Relaxed structures: R-3m NiCl2(0001) on Fd-3m Si(111)

9 cells of NiCl2(0001) on 7 of Si(111), with [11-20] along [2-31]; the film is strained by −1.7% and −1.7% in the plane and +1.9% along its normal. The learned potential PET-MAD placed the film on the substrate, for up to three pairs of terminations. DFT then relaxed up to 6 Å on each side of the interface, with the rest of the substrate held and the rest of the film rigid, and the same atoms of each slab alone.

The interface (72 Cl, 7 H, 36 Ni and 112 Si atoms), relaxed in r2SCAN+rVV10:
227
Lattice="-1.9202 9.9774 0 -7.6806 -6.6516 0 0 0 61.44" pbc="T T F"
H -5.749 -3.32 6.935
H -7.669 0.006 6.935
H -3.829 0.006 6.935
H -9.589 3.332 6.935
H -5.749 3.332 6.935
H -1.909 3.332 6.935
H -3.829 6.657 6.935
Si -5.752 -3.322 8.429
Si -7.672 0.004 8.429
Si -3.832 0.004 8.429
Si -9.592 3.33 8.429
Si -5.752 3.33 8.429
Si -1.911 3.33 8.429
Si -3.832 6.655 8.429
Si -7.673 -2.215 9.185
Si -3.833 -2.215 9.185
Si -5.753 1.111 9.185
Si -1.913 1.111 9.185
Si -7.673 4.437 9.185
Si -3.833 4.437 9.185
Si -1.912 7.763 9.185
Si -7.671 -2.214 11.534
Si -3.831 -2.214 11.534
Si -5.751 1.112 11.534
Si -1.911 1.112 11.534
Si -7.671 4.438 11.534
Si -3.831 4.438 11.534
Si -1.911 7.764 11.534
Si -7.671 -4.431 12.314
Si -5.751 -1.106 12.314
Si -1.911 -1.106 12.314
Si -7.671 2.22 12.314
Si -3.831 2.22 12.314
Si -5.751 5.546 12.314
Si -1.91 5.546 12.314
Si -7.681 -4.434 14.661
Si -5.76 -1.109 14.661
Si -1.92 -1.109 14.661
Si -7.681 2.217 14.661
Si -3.84 2.217 14.661
Si -5.76 5.543 14.661
Si -1.92 5.543 14.661
Si -5.76 -3.326 15.445
Si -7.681 0 15.445
Si -3.84 0 15.445
Si 0 0 15.445
Si -5.76 3.326 15.445
Si -1.92 3.326 15.445
Si -3.84 6.652 15.445
Si -5.76 -3.326 17.796
Si -7.681 0 17.796
Si -3.84 0 17.796
Si 0 0 17.796
Si -5.76 3.326 17.796
Si -1.92 3.326 17.796
Si -3.84 6.652 17.796
Si -7.681 -2.217 18.58
Si -3.84 -2.217 18.58
Si -5.76 1.109 18.58
Si -1.92 1.109 18.58
Si -7.681 4.434 18.58
Si -3.84 4.434 18.58
Si -1.92 7.76 18.58
Si -7.681 -2.217 20.932
Si -3.84 -2.217 20.932
Si -5.76 1.109 20.932
Si -1.92 1.109 20.932
Si -7.681 4.434 20.932
Si -3.84 4.434 20.932
Si -1.92 7.76 20.932
Si -7.681 -4.434 21.716
Si -5.76 -1.109 21.716
Si -1.92 -1.109 21.716
Si -7.681 2.217 21.716
Si -3.84 2.217 21.716
Si -5.76 5.543 21.716
Si -1.92 5.543 21.716
Si -7.681 -4.434 24.067
Si -5.76 -1.109 24.067
Si -1.92 -1.109 24.067
Si -7.681 2.217 24.067
Si -3.84 2.217 24.067
Si -5.76 5.543 24.067
Si -1.92 5.543 24.067
Si -5.76 -3.326 24.851
Si -7.681 0 24.851
Si -3.84 0 24.851
Si 0 0 24.851
Si -5.76 3.326 24.851
Si -1.92 3.326 24.851
Si -3.84 6.652 24.851
Si -5.768 -3.327 27.209
Si -7.684 0 27.21
Si -3.848 0.001 27.211
Si -0.008 -0.001 27.206
Si -5.765 3.323 27.213
Si -1.927 3.324 27.209
Si -3.845 6.648 27.21
Si -7.689 -2.219 27.986
Si -3.845 -2.217 27.983
Si -5.766 1.107 28.002
Si -1.927 1.107 27.993
Si -7.688 4.43 27.984
Si -3.844 4.43 27.995
Si -1.925 7.759 27.984
Si -7.699 -2.223 30.363
Si -3.853 -2.21 30.359
Si -5.766 1.112 30.382
Si -1.936 1.112 30.369
Si -7.692 4.426 30.359
Si -3.844 4.425 30.373
Si -1.929 7.762 30.361
Si -5.767 5.545 31.025
Si -7.688 -4.444 31.06
Si -5.782 -1.114 31.054
Si -1.927 -1.106 31.054
Si -7.692 2.212 31.074
Si -3.846 2.215 31.077
Si -1.932 5.549 31.067
Cl -7.297 -3.184 34.369
Cl -4.727 -0.967 34.37
Cl -7.94 0.134 34.361
Cl -2.179 1.245 34.374
Cl -5.386 2.359 34.375
Cl -8.587 3.469 34.368
Cl -2.827 4.562 34.37
Cl -6.025 5.683 34.381
Cl -3.461 7.886 34.373
Ni -7.941 -5.034 35.73
Ni -5.381 -2.813 35.738
Ni -8.581 -1.71 35.724
Ni -2.818 -0.602 35.735
Ni -6.022 0.507 35.724
Ni -9.22 1.614 35.724
Ni -3.462 2.723 35.733
Ni -6.665 3.832 35.736
Ni -4.099 6.047 35.74
Cl -6.023 -4.664 37.069
Cl -3.459 -2.449 37.072
Cl -6.665 -1.335 37.066
Cl -0.893 -0.232 37.07
Cl -4.102 0.872 37.07
Cl -7.304 1.98 37.068
Cl -1.541 3.097 37.069
Cl -4.744 4.2 37.073
Cl -2.178 6.42 37.067
Cl -7.941 -5.036 40.169
Cl -5.381 -2.819 40.169
Cl -8.581 -1.71 40.169
Cl -2.82 -0.601 40.169
Cl -6.021 0.507 40.169
Cl -9.221 1.616 40.169
Cl -3.46 2.724 40.169
Cl -6.661 3.833 40.169
Cl -4.101 6.05 40.169
Ni -6.021 -4.666 41.513
Ni -3.46 -2.449 41.513
Ni -6.661 -1.341 41.513
Ni -0.9 -0.232 41.513
Ni -4.101 0.877 41.513
Ni -7.301 1.985 41.513
Ni -1.54 3.094 41.513
Ni -4.74 4.202 41.513
Ni -2.18 6.42 41.513
Cl -7.301 -3.188 42.857
Cl -4.74 -0.971 42.857
Cl -7.941 0.138 42.857
Cl -2.18 1.246 42.857
Cl -5.381 2.355 42.857
Cl -8.581 3.463 42.857
Cl -2.82 4.572 42.857
Cl -6.021 5.681 42.857
Cl -3.46 7.898 42.857
Cl -6.021 -4.666 45.975
Cl -3.46 -2.449 45.975
Cl -6.661 -1.341 45.975
Cl -0.9 -0.232 45.975
Cl -4.101 0.877 45.975
Cl -7.301 1.985 45.975
Cl -1.54 3.094 45.975
Cl -4.74 4.202 45.975
Cl -2.18 6.42 45.975
Ni -7.301 -3.188 47.319
Ni -4.74 -0.971 47.319
Ni -7.941 0.138 47.319
Ni -2.18 1.246 47.319
Ni -5.381 2.355 47.319
Ni -8.581 3.463 47.319
Ni -2.82 4.572 47.319
Ni -6.021 5.681 47.319
Ni -3.46 7.898 47.319
Cl -7.941 -5.036 48.663
Cl -5.381 -2.819 48.663
Cl -8.581 -1.71 48.663
Cl -2.82 -0.601 48.663
Cl -6.021 0.507 48.663
Cl -9.221 1.616 48.663
Cl -3.46 2.724 48.663
Cl -6.661 3.833 48.663
Cl -4.101 6.05 48.663
Cl -7.301 -3.188 51.781
Cl -4.74 -0.971 51.781
Cl -7.941 0.138 51.781
Cl -2.18 1.246 51.781
Cl -5.381 2.355 51.781
Cl -8.581 3.463 51.781
Cl -2.82 4.572 51.781
Cl -6.021 5.681 51.781
Cl -3.46 7.898 51.781
Ni -7.941 -5.036 53.125
Ni -5.381 -2.819 53.125
Ni -8.581 -1.71 53.125
Ni -2.82 -0.601 53.125
Ni -6.021 0.507 53.125
Ni -9.221 1.616 53.125
Ni -3.46 2.724 53.125
Ni -6.661 3.833 53.125
Ni -4.101 6.05 53.125
Cl -6.021 -4.666 54.468
Cl -3.46 -2.449 54.468
Cl -6.661 -1.341 54.468
Cl -0.9 -0.232 54.468
Cl -4.101 0.877 54.468
Cl -7.301 1.985 54.468
Cl -1.54 3.094 54.468
Cl -4.74 4.202 54.468
Cl -2.18 6.42 54.468

The strained slab of R-3m NiCl2(0001) alone (72 Cl and 36 Ni atoms), relaxed in r2SCAN+rVV10:
108
Lattice="-1.9202 9.9774 0 -7.6806 -6.6516 0 0 0 33.6" pbc="T T F"
Cl -7.3 -3.188 6.747
Cl -4.74 -0.971 6.747
Cl -7.941 0.138 6.747
Cl -2.18 1.247 6.747
Cl -5.38 2.355 6.747
Cl -8.581 3.464 6.747
Cl -2.82 4.572 6.747
Cl -6.02 5.681 6.747
Cl -3.46 7.898 6.747
Ni -7.941 -5.035 8.091
Ni -5.38 -2.818 8.091
Ni -8.581 -1.71 8.091
Ni -2.82 -0.601 8.091
Ni -6.02 0.508 8.091
Ni -9.221 1.616 8.091
Ni -3.46 2.725 8.091
Ni -6.66 3.833 8.091
Ni -4.1 6.051 8.091
Cl -6.02 -4.666 9.435
Cl -3.46 -2.449 9.435
Cl -6.66 -1.34 9.435
Cl -0.9 -0.232 9.435
Cl -4.1 0.877 9.435
Cl -7.3 1.986 9.435
Cl -1.54 3.094 9.435
Cl -4.74 4.203 9.435
Cl -2.18 6.42 9.435
Cl -7.941 -5.035 12.553
Cl -5.38 -2.818 12.553
Cl -8.581 -1.71 12.553
Cl -2.82 -0.601 12.553
Cl -6.02 0.508 12.553
Cl -9.221 1.616 12.553
Cl -3.46 2.725 12.553
Cl -6.66 3.833 12.553
Cl -4.1 6.051 12.553
Ni -6.02 -4.666 13.897
Ni -3.46 -2.449 13.897
Ni -6.66 -1.34 13.897
Ni -0.9 -0.232 13.897
Ni -4.1 0.877 13.897
Ni -7.3 1.986 13.897
Ni -1.54 3.094 13.897
Ni -4.74 4.203 13.897
Ni -2.18 6.42 13.897
Cl -7.3 -3.188 15.241
Cl -4.74 -0.971 15.241
Cl -7.941 0.138 15.241
Cl -2.18 1.247 15.241
Cl -5.38 2.355 15.241
Cl -8.581 3.464 15.241
Cl -2.82 4.572 15.241
Cl -6.02 5.681 15.241
Cl -3.46 7.898 15.241
Cl -6.02 -4.666 18.359
Cl -3.46 -2.449 18.359
Cl -6.66 -1.34 18.359
Cl -0.9 -0.232 18.359
Cl -4.1 0.877 18.359
Cl -7.3 1.986 18.359
Cl -1.54 3.094 18.359
Cl -4.74 4.203 18.359
Cl -2.18 6.42 18.359
Ni -7.3 -3.188 19.703
Ni -4.74 -0.971 19.703
Ni -7.941 0.138 19.703
Ni -2.18 1.247 19.703
Ni -5.38 2.355 19.703
Ni -8.581 3.464 19.703
Ni -2.82 4.572 19.703
Ni -6.02 5.681 19.703
Ni -3.46 7.898 19.703
Cl -7.941 -5.035 21.047
Cl -5.38 -2.818 21.047
Cl -8.581 -1.71 21.047
Cl -2.82 -0.601 21.047
Cl -6.02 0.508 21.047
Cl -9.221 1.616 21.047
Cl -3.46 2.725 21.047
Cl -6.66 3.833 21.047
Cl -4.1 6.051 21.047
Cl -7.3 -3.188 24.165
Cl -4.74 -0.971 24.165
Cl -7.941 0.138 24.165
Cl -2.18 1.247 24.165
Cl -5.38 2.355 24.165
Cl -8.581 3.464 24.165
Cl -2.82 4.572 24.165
Cl -6.02 5.681 24.165
Cl -3.46 7.898 24.165
Ni -7.941 -5.035 25.509
Ni -5.38 -2.818 25.509
Ni -8.581 -1.71 25.509
Ni -2.82 -0.601 25.509
Ni -6.02 0.508 25.509
Ni -9.221 1.616 25.509
Ni -3.46 2.725 25.509
Ni -6.66 3.833 25.509
Ni -4.1 6.051 25.509
Cl -6.02 -4.666 26.853
Cl -3.46 -2.449 26.853
Cl -6.66 -1.34 26.853
Cl -0.9 -0.232 26.853
Cl -4.1 0.877 26.853
Cl -7.3 1.986 26.853
Cl -1.54 3.094 26.853
Cl -4.74 4.203 26.853
Cl -2.18 6.42 26.853
